Relaxed surfaces of Fe3AlTe2 (P63/mmc)

Miller indices refer to the conventional cell with roughly a = 4.0 Å, c = 16.8 Å. A slab's termination, or an adsorbate's site, needn't be the most stable one. Unless it was free, the lattice is the bulk crystal's, which may come from another functional.

A (0001) slab (2 Al, 6 Fe and 4 Te atoms, net moment 14.7 μB), relaxed in r2SCAN:
12
Lattice="4.1123 0 0 -2.0561 3.5613 0 0 0 27.8435" pbc="T T F"
Te 0 2.374 7.153
Fe 0 0 8.534
Al 2.056 1.187 9.701
Fe 0 2.374 9.7
Fe 0 0 10.871
Te 0 2.374 12.254
Te 2.056 1.187 15.59
Fe 0 0 16.973
Fe 2.056 1.187 18.144
Al 0 2.374 18.143
Fe 0 0 19.31
Te 2.056 1.187 20.691
